Relaxed structures from a DFT study of B at the (21-31) twin boundary in hcp Ru

They can include metastable forms and reference structures, such as a clean host or a free molecule. Learned potentials proposed many of the starting structures, and made any amorphous part.

A periodic cell (BRu168), relaxed in r2SCAN with the first 24 atoms held:
169
Lattice="8.6692 6.1701 0 -6.474 6.1701 0 0 0 24.8674" pbc="T T T"
Ru -2.416 6.273 0.571
Ru 2.632 6.273 0.571
Ru 7.68 6.273 0.571
Ru -1.919 2.56 0.914
Ru 3.129 2.56 0.914
Ru 1.702 8.73 0.914
Ru -0.534 4.715 1.592
Ru 4.514 4.715 1.592
Ru 3.087 10.885 1.592
Ru 0.551 2.303 1.689
Ru -0.875 8.473 1.689
Ru 4.173 8.473 1.689
Ru -2.361 2.955 23.524
Ru 2.687 2.955 23.524
Ru -3.431 5.287 23.465
Ru 1.617 5.287 23.465
Ru 6.665 5.287 23.465
Ru 1.261 9.125 23.524
Ru 0.234 3.251 24.295
Ru -1.192 9.421 24.295
Ru 3.856 9.421 24.295
Ru -5.105 6.892 24.648
Ru -0.057 6.892 24.648
Ru 4.99 6.892 24.648
Ru -3.013 4.411 2.4
Ru 2.035 4.412 2.4
Ru 0.608 10.582 2.401
Ru -4.112 6.792 2.509
Ru 0.937 6.793 2.51
Ru 5.984 6.792 2.51
Ru -0.154 0.361 3.257
Ru -1.579 6.531 3.258
Ru 3.468 6.531 3.26
Ru -1.236 2.758 3.476
Ru 3.812 2.758 3.475
Ru 2.385 8.929 3.476
Ru 1.287 2.464 4.156
Ru -0.14 8.633 4.157
Ru 4.907 8.633 4.158
Ru -4.852 4.868 4.254
Ru 0.195 4.867 4.255
Ru 5.244 4.868 4.255
Ru -2.328 4.579 4.99
Ru 2.721 4.579 4.988
Ru 1.295 10.749 4.993
Ru -3.393 6.975 5.133
Ru 1.656 6.975 5.135
Ru 6.703 6.975 5.135
Ru 0.558 0.515 5.85
Ru -0.868 6.685 5.852
Ru 4.18 6.685 5.854
Ru -0.519 2.935 6.014
Ru -1.943 9.106 6.016
Ru 3.104 9.105 6.019
Ru 2.011 2.625 6.725
Ru 0.588 8.793 6.729
Ru 5.636 8.794 6.73
Ru -4.117 5.042 6.874
Ru 0.935 5.042 6.877
Ru 5.981 5.044 6.879
Ru -1.587 4.755 7.623
Ru 3.461 4.758 7.621
Ru 2.035 10.93 7.623
Ru -2.64 7.152 7.747
Ru 2.407 7.153 7.754
Ru 7.453 7.153 7.752
Ru -5.176 6.855 8.459
Ru -0.12 6.86 8.467
Ru 4.924 6.86 8.475
Ru 0.216 3.104 8.603
Ru -1.209 9.276 8.594
Ru 3.836 9.278 8.601
Ru -2.286 2.806 9.28
Ru 2.769 2.811 9.275
Ru 1.342 8.979 9.272
Ru -3.404 5.175 9.513
Ru 1.631 5.19 9.521
Ru 6.686 5.196 9.528
Ru 4.15 4.924 10.237
Ru -0.521 1.119 10.346
Ru -0.899 4.901 10.253
Ru -1.928 7.282 10.322
Ru 2.727 11.091 10.279
Ru 3.105 7.293 10.355
Ru -4.44 7.063 10.977
Ru 0.596 7.072 11.028
Ru 5.644 7.065 11.034
Ru 0.963 3.242 11.082
Ru -0.44 9.414 11.078
Ru 4.587 9.401 11.092
Ru 3.486 2.93 11.806
Ru -1.627 2.939 11.856
Ru 1.997 9.102 11.851
Ru -2.791 5.442 12.199
Ru 2.25 5.456 12.205
Ru 7.3 5.455 12.212
B 1.868 1.998 12.839
Ru -5.494 6.036 13.026
Ru -0.446 6.096 12.985
Ru 4.604 6.067 12.999
Ru 0.441 3.645 13.401
Ru -0.946 9.776 13.35
Ru 4.107 9.764 13.357
Ru -0.937 1.454 14.026
Ru -2.349 7.62 14.034
Ru 2.71 7.62 14.031
Ru -2.016 3.862 14.131
Ru 3.054 3.867 14.115
Ru 1.626 10.029 14.121
Ru 0.138 7.93 14.847
Ru 5.192 7.922 14.847
Ru 1.553 1.742 14.882
Ru -3.798 5.525 14.98
Ru 6.292 5.541 14.953
Ru 1.243 5.557 14.953
Ru -1.289 5.807 15.706
Ru 3.758 5.799 15.695
Ru 2.334 11.978 15.697
Ru -0.207 3.403 15.931
Ru -1.631 9.58 15.917
Ru 3.419 9.582 15.922
Ru -2.722 3.703 16.613
Ru 2.323 3.702 16.6
Ru 0.9 9.873 16.602
Ru -3.059 7.468 16.712
Ru 1.994 7.47 16.701
Ru 7.04 7.47 16.709
Ru -0.53 7.763 17.434
Ru 4.517 7.761 17.436
Ru 0.883 1.589 17.485
Ru -4.518 5.367 17.584
Ru 0.537 5.365 17.578
Ru 5.581 5.363 17.577
Ru -1.985 5.657 18.301
Ru 3.061 5.657 18.299
Ru 1.631 11.822 18.302
Ru -0.913 3.243 18.476
Ru 4.139 3.238 18.462
Ru 2.712 9.407 18.464
Ru -3.44 3.549 19.177
Ru 1.609 3.549 19.177
Ru 0.183 9.718 19.174
Ru -3.775 7.303 19.334
Ru 1.269 7.301 19.322
Ru 6.315 7.301 19.324
Ru 0.171 1.416 20.075
Ru -1.255 7.587 20.074
Ru 3.792 7.585 20.073
Ru -5.248 5.193 20.203
Ru -0.2 5.195 20.202
Ru 4.846 5.194 20.2
Ru -2.714 5.488 20.919
Ru 2.334 5.49 20.919
Ru 7.38 5.489 20.92
Ru -1.627 3.071 21.039
Ru 3.422 3.073 21.037
Ru 1.994 9.242 21.036
Ru 0.874 3.369 21.725
Ru -0.552 9.539 21.722
Ru 4.493 9.539 21.724
Ru -4.465 7.159 21.975
Ru 0.584 7.161 21.973
Ru 5.631 7.16 21.974
Ru -0.506 1.274 22.709
Ru -1.931 7.445 22.702
Ru 3.116 7.445 22.701
Ru -0.891 5.06 22.801
Ru 4.156 5.06 22.801
Ru 2.73 11.229 22.802

A periodic cell (BRu168), relaxed in r2SCAN with the first 24 atoms held:
169
Lattice="8.6692 6.1701 0 -6.474 6.1701 0 0 0 24.8674" pbc="T T T"
Ru -2.416 6.273 0.571
Ru 2.632 6.273 0.571
Ru 7.68 6.273 0.571
Ru -1.919 2.56 0.914
Ru 3.129 2.56 0.914
Ru 1.702 8.73 0.914
Ru -0.534 4.715 1.592
Ru 4.514 4.715 1.592
Ru 3.087 10.885 1.592
Ru 0.551 2.303 1.689
Ru -0.875 8.473 1.689
Ru 4.173 8.473 1.689
Ru -2.361 2.955 23.524
Ru 2.687 2.955 23.524
Ru -3.431 5.287 23.465
Ru 1.617 5.287 23.465
Ru 6.665 5.287 23.465
Ru 1.261 9.125 23.524
Ru 0.234 3.251 24.295
Ru -1.192 9.421 24.295
Ru 3.856 9.421 24.295
Ru -5.105 6.892 24.648
Ru -0.057 6.892 24.648
Ru 4.99 6.892 24.648
Ru -3.018 4.413 2.398
Ru 2.029 4.414 2.398
Ru 0.604 10.584 2.397
Ru -4.119 6.792 2.503
Ru 0.93 6.793 2.509
Ru 5.979 6.794 2.51
Ru -0.163 0.364 3.257
Ru -1.59 6.533 3.254
Ru 3.459 6.534 3.256
Ru -1.247 2.76 3.473
Ru 3.801 2.761 3.471
Ru 2.375 8.93 3.473
Ru 1.272 2.466 4.155
Ru 5.23 4.871 4.25
Ru -0.153 8.637 4.156
Ru 4.895 8.637 4.157
Ru -4.865 4.871 4.252
Ru 0.183 4.871 4.253
Ru -2.342 4.582 4.989
Ru 2.705 4.583 4.987
Ru 1.279 10.753 4.987
Ru -3.408 6.98 5.132
Ru 1.64 6.98 5.133
Ru 6.687 6.98 5.133
Ru -0.882 6.69 5.844
Ru 0.539 0.52 5.851
Ru 4.161 6.688 5.851
Ru -0.537 2.941 6.016
Ru -1.964 9.11 6.01
Ru 3.085 9.109 6.015
Ru 1.989 2.635 6.721
Ru 0.565 8.799 6.729
Ru 5.614 8.8 6.729
Ru -4.139 5.045 6.874
Ru 0.911 5.049 6.875
Ru 5.96 5.051 6.875
Ru -1.613 4.765 7.622
Ru 3.435 4.762 7.623
Ru 2.011 10.933 7.617
Ru -2.679 7.161 7.712
Ru 2.381 7.156 7.753
Ru 7.428 7.157 7.754
Ru -5.199 6.866 8.467
Ru -0.155 6.86 8.465
Ru 4.893 6.87 8.469
Ru 0.183 3.11 8.591
Ru -1.241 9.279 8.591
Ru 3.807 9.28 8.589
Ru -2.317 2.815 9.275
Ru 2.726 2.815 9.272
Ru 1.313 8.993 9.277
Ru -3.446 5.202 9.525
Ru 1.601 5.195 9.517
Ru 6.654 5.219 9.492
Ru 4.119 4.923 10.247
Ru 2.687 11.088 10.248
Ru -0.926 4.899 10.259
Ru -1.99 7.283 10.291
Ru 3.071 7.295 10.348
Ru -0.544 1.132 10.358
Ru -4.493 7.066 11.029
Ru 0.558 7.082 11.022
Ru 5.613 7.064 11.022
Ru 0.931 3.242 11.081
Ru -0.469 9.444 11.062
Ru 4.552 9.415 11.078
Ru 3.408 2.95 11.846
Ru -1.672 2.927 11.865
Ru 1.993 9.105 11.856
Ru 7.278 5.448 12.222
Ru -2.806 5.454 12.195
Ru 2.211 5.481 12.219
B -1.242 7.764 12.273
Ru -5.483 6.058 13.011
Ru 4.606 6.052 13.005
Ru -0.403 5.958 13.106
Ru 0.562 3.511 13.366
Ru -0.924 9.792 13.388
Ru 4.146 9.771 13.362
Ru -0.891 1.444 14.047
Ru 2.742 7.624 14.035
Ru -1.935 3.869 14.121
Ru 3.077 3.874 14.133
Ru -2.327 7.621 14.083
Ru 1.661 10.031 14.124
Ru 5.221 7.914 14.848
Ru 1.602 1.732 14.875
Ru 0.196 7.906 14.864
Ru -3.776 5.532 14.961
Ru 1.29 5.517 14.991
Ru 6.324 5.539 14.96
Ru -1.256 5.804 15.71
Ru 3.798 5.803 15.71
Ru 2.364 11.968 15.708
Ru -0.168 3.403 15.933
Ru -1.601 9.568 15.924
Ru 3.448 9.573 15.921
Ru -2.693 3.701 16.596
Ru 2.359 3.695 16.618
Ru 0.927 9.868 16.604
Ru -3.033 7.463 16.744
Ru 2.021 7.466 16.707
Ru 7.065 7.467 16.707
Ru -0.503 7.756 17.445
Ru 4.544 7.759 17.44
Ru 0.918 1.585 17.451
Ru -4.486 5.359 17.585
Ru 0.561 5.357 17.591
Ru 5.609 5.36 17.586
Ru -1.965 5.647 18.314
Ru 3.086 5.653 18.304
Ru 1.657 11.822 18.303
Ru -0.888 3.234 18.467
Ru 4.164 3.233 18.475
Ru 2.735 9.404 18.467
Ru -3.418 3.544 19.177
Ru 1.629 3.545 19.181
Ru 0.204 9.715 19.178
Ru -3.761 7.296 19.332
Ru 1.288 7.298 19.328
Ru 6.334 7.297 19.326
Ru 0.184 1.412 20.078
Ru -1.239 7.581 20.079
Ru 3.807 7.583 20.076
Ru -5.234 5.19 20.204
Ru -0.185 5.191 20.207
Ru 4.863 5.192 20.205
Ru -2.702 5.486 20.923
Ru 2.346 5.486 20.921
Ru 7.394 5.487 20.92
Ru -1.615 3.069 21.04
Ru 3.434 3.069 21.042
Ru 2.007 9.239 21.039
Ru 0.882 3.366 21.726
Ru -0.543 9.537 21.724
Ru 4.504 9.537 21.723
Ru -4.457 7.158 21.978
Ru 0.592 7.158 21.974
Ru 5.639 7.159 21.974
Ru -0.5 1.274 22.705
Ru -1.925 7.444 22.706
Ru 3.122 7.444 22.704
Ru -0.888 5.058 22.804
Ru 4.161 5.058 22.802
Ru 2.734 11.228 22.802

A periodic cell (BRu168), relaxed in r2SCAN with the first 24 atoms held:
169
Lattice="8.6692 6.1701 0 -6.474 6.1701 0 0 0 24.8674" pbc="T T T"
Ru -2.416 6.273 0.571
Ru 2.632 6.273 0.571
Ru 7.68 6.273 0.571
Ru -1.919 2.56 0.914
Ru 3.129 2.56 0.914
Ru 1.702 8.73 0.914
Ru -0.534 4.715 1.592
Ru 4.514 4.715 1.592
Ru 3.087 10.885 1.592
Ru 0.551 2.303 1.689
Ru -0.875 8.473 1.689
Ru 4.173 8.473 1.689
Ru -2.361 2.955 23.524
Ru 2.687 2.955 23.524
Ru -3.431 5.287 23.465
Ru 1.617 5.287 23.465
Ru 6.665 5.287 23.465
Ru 1.261 9.125 23.524
Ru 0.234 3.251 24.295
Ru -1.192 9.421 24.295
Ru 3.856 9.421 24.295
Ru -5.105 6.892 24.648
Ru -0.057 6.892 24.648
Ru 4.99 6.892 24.648
Ru -3.017 4.413 2.398
Ru 2.03 4.413 2.399
Ru 0.604 10.583 2.399
Ru -4.117 6.793 2.508
Ru 0.931 6.793 2.51
Ru 5.978 6.793 2.509
Ru -0.164 0.363 3.253
Ru -1.588 6.533 3.257
Ru 3.46 6.534 3.258
Ru -1.245 2.76 3.474
Ru 3.803 2.76 3.474
Ru 2.376 8.93 3.474
Ru 1.275 2.468 4.156
Ru -0.152 8.636 4.156
Ru 4.895 8.636 4.157
Ru -4.865 4.87 4.25
Ru 0.183 4.871 4.255
Ru 5.233 4.871 4.255
Ru -2.341 4.582 4.989
Ru 2.707 4.583 4.986
Ru 1.281 10.752 4.991
Ru -3.407 6.979 5.132
Ru 1.641 6.978 5.134
Ru 6.688 6.979 5.132
Ru 0.54 0.517 5.849
Ru -0.885 6.69 5.853
Ru 4.162 6.69 5.853
Ru -0.536 2.94 6.016
Ru -1.962 9.111 6.014
Ru 3.087 9.108 6.017
Ru 1.995 2.634 6.724
Ru 0.568 8.798 6.729
Ru 5.616 8.8 6.729
Ru -4.138 5.044 6.871
Ru 0.914 5.049 6.875
Ru 5.959 5.049 6.877
Ru -1.61 4.763 7.62
Ru 3.437 4.765 7.62
Ru 2.009 10.935 7.618
Ru -2.668 7.162 7.748
Ru 7.423 7.158 7.749
Ru 2.381 7.159 7.755
Ru -5.212 6.861 8.427
Ru -0.147 6.866 8.471
Ru 4.896 6.864 8.475
Ru 0.188 3.11 8.591
Ru -1.238 9.282 8.589
Ru 3.807 9.286 8.597
Ru -2.314 2.818 9.276
Ru 2.738 2.821 9.286
Ru 1.308 8.985 9.276
Ru -3.439 5.193 9.505
Ru 1.602 5.2 9.524
Ru 6.657 5.202 9.528
Ru 4.124 4.931 10.233
Ru -0.551 1.134 10.346
Ru -0.932 4.909 10.252
Ru -1.954 7.293 10.32
Ru 2.698 11.103 10.283
Ru 3.075 7.303 10.354
Ru -4.492 7.075 10.938
Ru 0.568 7.069 11.042
Ru 5.611 7.079 11.029
Ru 0.917 3.256 11.085
Ru -0.489 9.415 11.073
Ru 4.553 9.419 11.081
Ru 3.429 2.929 11.85
Ru -1.669 2.94 11.859
Ru 1.966 9.108 11.858
Ru -2.836 5.493 12.227
Ru 2.263 5.451 12.208
Ru 7.25 5.452 12.215
B -4.005 7.446 12.949
Ru -5.523 5.94 13.022
Ru 4.621 6.048 13.009
Ru -0.422 6.052 13.011
Ru 0.51 3.599 13.353
Ru 4.149 9.722 13.364
Ru -0.909 9.759 13.363
Ru -0.913 1.453 14.022
Ru 2.741 7.611 14.03
Ru -1.956 3.864 14.128
Ru 3.081 3.878 14.132
Ru -2.28 7.633 14.105
Ru 1.658 10.02 14.127
Ru 1.579 1.741 14.858
Ru 0.212 7.912 14.856
Ru 5.224 7.908 14.856
Ru -3.765 5.512 14.974
Ru 1.268 5.537 14.959
Ru 6.318 5.529 14.952
Ru -1.252 5.794 15.721
Ru 3.789 5.796 15.704
Ru 2.36 11.972 15.69
Ru -0.171 3.395 15.928
Ru -1.601 9.576 15.924
Ru 3.448 9.577 15.928
Ru -2.694 3.699 16.603
Ru 2.348 3.693 16.601
Ru 0.928 9.869 16.607
Ru -3.03 7.462 16.718
Ru 2.021 7.465 16.709
Ru 7.067 7.463 16.709
Ru -0.503 7.757 17.44
Ru 4.543 7.758 17.441
Ru 0.914 1.581 17.472
Ru -4.495 5.362 17.584
Ru 0.561 5.357 17.585
Ru 5.608 5.362 17.587
Ru -1.964 5.651 18.306
Ru 3.084 5.653 18.304
Ru 1.653 11.818 18.305
Ru -0.89 3.235 18.469
Ru 4.161 3.233 18.465
Ru 2.733 9.403 18.467
Ru -3.42 3.545 19.176
Ru 1.629 3.542 19.178
Ru 0.202 9.715 19.177
Ru -3.758 7.298 19.336
Ru 1.287 7.297 19.325
Ru 6.334 7.297 19.325
Ru 0.186 1.413 20.073
Ru -1.241 7.582 20.075
Ru 3.806 7.581 20.075
Ru -5.233 5.19 20.204
Ru -0.186 5.191 20.203
Ru 4.861 5.191 20.203
Ru -2.702 5.485 20.92
Ru 2.346 5.486 20.92
Ru 7.393 5.487 20.92
Ru -1.615 3.069 21.04
Ru 3.434 3.07 21.039
Ru 2.006 9.239 21.039
Ru 0.882 3.367 21.725
Ru -0.544 9.538 21.724
Ru 4.503 9.537 21.724
Ru -4.457 7.157 21.976
Ru 0.591 7.158 21.974
Ru 5.639 7.158 21.974
Ru -0.501 1.273 22.708
Ru -1.925 7.444 22.704
Ru 3.122 7.444 22.703
Ru -0.887 5.058 22.802
Ru 4.16 5.059 22.802
Ru 2.734 11.228 22.802

A periodic cell (BRu167), relaxed in r2SCAN with the first 24 atoms held:
168
Lattice="8.6692 6.1701 0 -6.474 6.1701 0 0 0 24.8674" pbc="T T T"
Ru -2.416 6.273 0.571
Ru 2.632 6.273 0.571
Ru 7.68 6.273 0.571
Ru -1.919 2.56 0.914
Ru 3.129 2.56 0.914
Ru 1.702 8.73 0.914
Ru -0.534 4.715 1.592
Ru 4.514 4.715 1.592
Ru 3.087 10.885 1.592
Ru 0.551 2.303 1.689
Ru -0.875 8.473 1.689
Ru 4.173 8.473 1.689
Ru -2.361 2.955 23.524
Ru 2.687 2.955 23.524
Ru -3.431 5.287 23.465
Ru 1.617 5.287 23.465
Ru 6.665 5.287 23.465
Ru 1.261 9.125 23.524
Ru 0.234 3.251 24.295
Ru -1.192 9.421 24.295
Ru 3.856 9.421 24.295
Ru -5.105 6.892 24.648
Ru -0.057 6.892 24.648
Ru 4.99 6.892 24.648
Ru -3.017 4.415 2.413
Ru 2.029 4.414 2.409
Ru 0.603 10.584 2.409
Ru -4.119 6.796 2.524
Ru 0.929 6.797 2.522
Ru 5.978 6.796 2.519
Ru -0.164 0.367 3.27
Ru -1.592 6.537 3.272
Ru 3.457 6.535 3.27
Ru -1.246 2.764 3.49
Ru 3.798 2.762 3.486
Ru 2.372 8.93 3.486
Ru 1.268 2.473 4.176
Ru -0.159 8.64 4.17
Ru 4.89 8.64 4.169
Ru -4.867 4.876 4.274
Ru 0.178 4.876 4.275
Ru 5.226 4.874 4.268
Ru -2.346 4.587 5.015
Ru 2.696 4.586 5.008
Ru 1.273 10.755 5.006
Ru 1.631 6.982 5.148
Ru 6.681 6.984 5.149
Ru -3.415 6.987 5.158
Ru 0.534 0.527 5.873
Ru -0.896 6.694 5.877
Ru 4.151 6.693 5.876
Ru -0.543 2.946 6.046
Ru -1.973 9.114 6.034
Ru 3.077 9.115 6.032
Ru 0.56 8.799 6.749
Ru 5.605 8.808 6.746
Ru 1.976 2.639 6.77
Ru 5.947 5.05 6.893
Ru -4.146 5.063 6.905
Ru 0.901 5.056 6.91
Ru 3.425 4.763 7.643
Ru 2.003 10.944 7.639
Ru -1.624 4.777 7.665
Ru 2.357 7.143 7.801
Ru -2.672 7.165 7.795
Ru 7.425 7.17 7.771
Ru -5.204 6.878 8.509
Ru -0.173 6.869 8.51
Ru 4.889 6.875 8.481
Ru -1.261 9.288 8.61
Ru 3.795 9.296 8.609
Ru 0.179 3.11 8.678
Ru -2.34 2.83 9.278
Ru 2.703 2.842 9.344
Ru 1.291 9.004 9.29
Ru 6.64 5.21 9.538
Ru -3.458 5.237 9.589
Ru 1.594 5.223 9.552
Ru 4.097 4.927 10.276
Ru 2.687 11.092 10.283
Ru -0.572 1.138 10.356
Ru -0.899 4.892 10.364
Ru -2.018 7.322 10.424
Ru 3.073 7.315 10.357
B 0.571 3.063 10.855
Ru 0.559 7.083 11.04
Ru 5.602 7.072 11.036
Ru -4.54 7.197 11.104
Ru -0.506 9.415 11.073
Ru 4.539 9.409 11.092
Ru -1.677 2.934 11.831
Ru 3.3 3.025 11.868
Ru 1.949 9.105 11.861
Ru 7.281 5.442 12.219
Ru -2.845 5.473 12.228
Ru 2.248 5.518 12.238
Ru 0.74 3.42 12.96
Ru -5.489 6.005 13.026
Ru -0.411 5.958 13.009
Ru 4.643 6.049 13.011
Ru -0.917 9.74 13.338
Ru 4.132 9.739 13.353
Ru -0.886 1.429 14
Ru -2.29 7.593 13.979
Ru 2.749 7.601 14.007
Ru -1.913 3.854 14.059
Ru 3.121 3.866 14.123
Ru 1.663 10.016 14.122
Ru 1.612 1.728 14.791
Ru 0.181 7.89 14.808
Ru 5.231 7.912 14.836
Ru -3.757 5.52 14.928
Ru 1.285 5.482 14.895
Ru 6.337 5.533 14.927
Ru -1.238 5.783 15.659
Ru 3.811 5.795 15.685
Ru 2.38 11.968 15.675
Ru -0.137 3.393 15.833
Ru -1.585 9.567 15.909
Ru 3.46 9.571 15.913
Ru -2.673 3.692 16.559
Ru 2.365 3.692 16.581
Ru 0.937 9.861 16.587
Ru 2.023 7.446 16.661
Ru -3.019 7.455 16.659
Ru 7.081 7.461 16.668
Ru 0.934 1.585 17.405
Ru -0.493 7.742 17.412
Ru 4.553 7.752 17.421
Ru 0.568 5.348 17.551
Ru -4.473 5.355 17.556
Ru 5.621 5.355 17.565
Ru -1.955 5.648 18.274
Ru 3.09 5.646 18.278
Ru 1.666 11.818 18.281
Ru -0.874 3.231 18.417
Ru 4.171 3.224 18.446
Ru 2.741 9.394 18.448
Ru -3.405 3.542 19.151
Ru 1.638 3.539 19.154
Ru 0.212 9.708 19.16
Ru -3.753 7.294 19.301
Ru 1.294 7.291 19.304
Ru 6.343 7.296 19.303
Ru 0.193 1.413 20.051
Ru -1.234 7.579 20.056
Ru 3.814 7.58 20.059
Ru -5.227 5.188 20.184
Ru -0.179 5.185 20.178
Ru 4.868 5.187 20.184
Ru -2.696 5.484 20.901
Ru 2.351 5.483 20.905
Ru 7.398 5.485 20.904
Ru -1.609 3.068 21.021
Ru 3.438 3.066 21.025
Ru 2.011 9.236 21.025
Ru 0.887 3.365 21.71
Ru -0.54 9.535 21.712
Ru 4.51 9.535 21.71
Ru -4.451 7.156 21.959
Ru 0.596 7.155 21.96
Ru 5.645 7.157 21.961
Ru -0.495 1.275 22.69
Ru -1.922 7.444 22.692
Ru 3.126 7.444 22.693
Ru -0.885 5.056 22.786
Ru 4.162 5.057 22.79
Ru 2.736 11.226 22.788

A periodic cell (BRu168), relaxed in r2SCAN with the first 24 atoms held:
169
Lattice="8.6692 6.1701 0 -6.474 6.1701 0 0 0 24.8674" pbc="T T T"
Ru -2.416 6.273 0.571
Ru 2.632 6.273 0.571
Ru 7.68 6.273 0.571
Ru -1.919 2.56 0.914
Ru 3.129 2.56 0.914
Ru 1.702 8.73 0.914
Ru -0.534 4.715 1.592
Ru 4.514 4.715 1.592
Ru 3.087 10.885 1.592
Ru 0.551 2.303 1.689
Ru -0.875 8.473 1.689
Ru 4.173 8.473 1.689
Ru -2.361 2.955 23.524
Ru 2.687 2.955 23.524
Ru -3.431 5.287 23.465
Ru 1.617 5.287 23.465
Ru 6.665 5.287 23.465
Ru 1.261 9.125 23.524
Ru 0.234 3.251 24.295
Ru -1.192 9.421 24.295
Ru 3.856 9.421 24.295
Ru -5.105 6.892 24.648
Ru -0.057 6.892 24.648
Ru 4.99 6.892 24.648
Ru -3.019 4.408 2.393
Ru 2.032 4.408 2.397
Ru 0.604 10.578 2.398
Ru -4.117 6.787 2.505
Ru 0.932 6.788 2.507
Ru 5.978 6.788 2.506
Ru -0.162 0.355 3.253
Ru -1.587 6.526 3.251
Ru 3.461 6.525 3.255
Ru -1.247 2.749 3.469
Ru 3.804 2.75 3.473
Ru 2.377 8.919 3.473
Ru 1.277 2.454 4.152
Ru -4.865 4.858 4.246
Ru 0.185 4.858 4.246
Ru -0.149 8.625 4.155
Ru 4.896 8.623 4.154
Ru 5.232 4.859 4.252
Ru -2.341 4.567 4.979
Ru 2.708 4.569 4.987
Ru 1.282 10.738 4.987
Ru -3.404 6.964 5.126
Ru 1.643 6.964 5.129
Ru 6.689 6.963 5.13
Ru 0.543 0.5 5.848
Ru -0.88 6.673 5.843
Ru 4.163 6.671 5.852
Ru -0.533 2.915 6.001
Ru -1.956 9.093 6.013
Ru 3.088 9.092 6.014
Ru 2.003 2.606 6.716
Ru 0.575 8.78 6.724
Ru 5.618 8.779 6.721
Ru -4.138 5.026 6.866
Ru 0.913 5.027 6.87
Ru 5.964 5.027 6.873
Ru -1.615 4.734 7.579
Ru 3.442 4.74 7.623
Ru 2.012 10.913 7.623
Ru -2.666 7.131 7.741
Ru 7.427 7.131 7.748
Ru 2.385 7.131 7.753
Ru -5.197 6.837 8.455
Ru -0.144 6.842 8.457
Ru 4.902 6.838 8.465
Ru 0.195 3.081 8.556
Ru -1.229 9.253 8.587
Ru 3.813 9.257 8.59
Ru -2.311 2.792 9.268
Ru 2.748 2.782 9.257
Ru 1.314 8.958 9.278
Ru -3.468 5.169 9.5
Ru 1.627 5.151 9.505
Ru 6.648 5.164 9.52
Ru -0.979 4.889 10.147
Ru -0.535 1.095 10.35
Ru 4.125 4.89 10.251
Ru -1.972 7.282 10.34
Ru 3.1 7.284 10.341
Ru 2.685 11.052 10.251
Ru 0.935 3.116 11.024
Ru -4.459 7.008 11.024
Ru 0.589 7.079 10.995
Ru 5.634 7.057 11.022
Ru -0.504 9.387 11.098
Ru 4.56 9.387 11.091
B 0.365 5.023 11.686
Ru -1.645 2.922 11.858
Ru 3.378 2.895 11.871
Ru 1.957 9.09 11.863
Ru -2.797 5.449 12.226
Ru 2.353 5.457 12.201
Ru 7.309 5.452 12.214
Ru -5.475 6.07 13.016
Ru 4.691 6.105 13.042
Ru -0.478 6.162 13.164
Ru 0.497 3.636 13.381
Ru -0.928 9.79 13.355
Ru 4.125 9.788 13.352
Ru -0.885 1.483 14.039
Ru 2.738 7.631 14.038
Ru -1.98 3.891 14.13
Ru 3.084 3.897 14.14
Ru -2.337 7.678 14.092
Ru 1.657 10.045 14.131
Ru 1.59 1.772 14.851
Ru 5.217 7.949 14.861
Ru 0.176 7.974 14.889
Ru -3.785 5.568 14.96
Ru 1.269 5.573 15.013
Ru 6.325 5.561 14.971
Ru -1.276 5.833 15.739
Ru 3.789 5.832 15.718
Ru 2.359 11.996 15.709
Ru -0.178 3.432 15.921
Ru -1.606 9.609 15.937
Ru 3.446 9.603 15.928
Ru -2.696 3.729 16.608
Ru 2.349 3.726 16.611
Ru 0.929 9.897 16.619
Ru -3.041 7.493 16.721
Ru 2.021 7.494 16.721
Ru 7.064 7.491 16.709
Ru 0.913 1.613 17.445
Ru 4.539 7.783 17.446
Ru -0.513 7.783 17.451
Ru -4.494 5.385 17.588
Ru 0.554 5.382 17.592
Ru 5.606 5.389 17.59
Ru -1.971 5.673 18.318
Ru 3.082 5.673 18.308
Ru 1.655 11.845 18.306
Ru -0.891 3.254 18.476
Ru 4.156 3.255 18.474
Ru 2.734 9.426 18.474
Ru -3.422 3.562 19.181
Ru 1.624 3.564 19.182
Ru 0.201 9.735 19.182
Ru -3.768 7.316 19.335
Ru 1.282 7.314 19.332
Ru 6.331 7.316 19.33
Ru 0.181 1.427 20.079
Ru -1.245 7.597 20.082
Ru 3.804 7.597 20.079
Ru -5.237 5.206 20.207
Ru -0.189 5.207 20.212
Ru 4.859 5.206 20.208
Ru -2.704 5.499 20.925
Ru 2.344 5.498 20.923
Ru 7.392 5.499 20.922
Ru -1.617 3.081 21.041
Ru 3.43 3.082 21.043
Ru 2.004 9.251 21.042
Ru 0.88 3.376 21.726
Ru -0.546 9.546 21.726
Ru 4.502 9.546 21.725
Ru -4.459 7.165 21.976
Ru 0.59 7.165 21.977
Ru 5.638 7.165 21.976
Ru -0.5 1.28 22.705
Ru -1.927 7.449 22.706
Ru 3.121 7.449 22.704
Ru -0.888 5.063 22.806
Ru 4.16 5.064 22.804
Ru 2.733 11.234 22.805
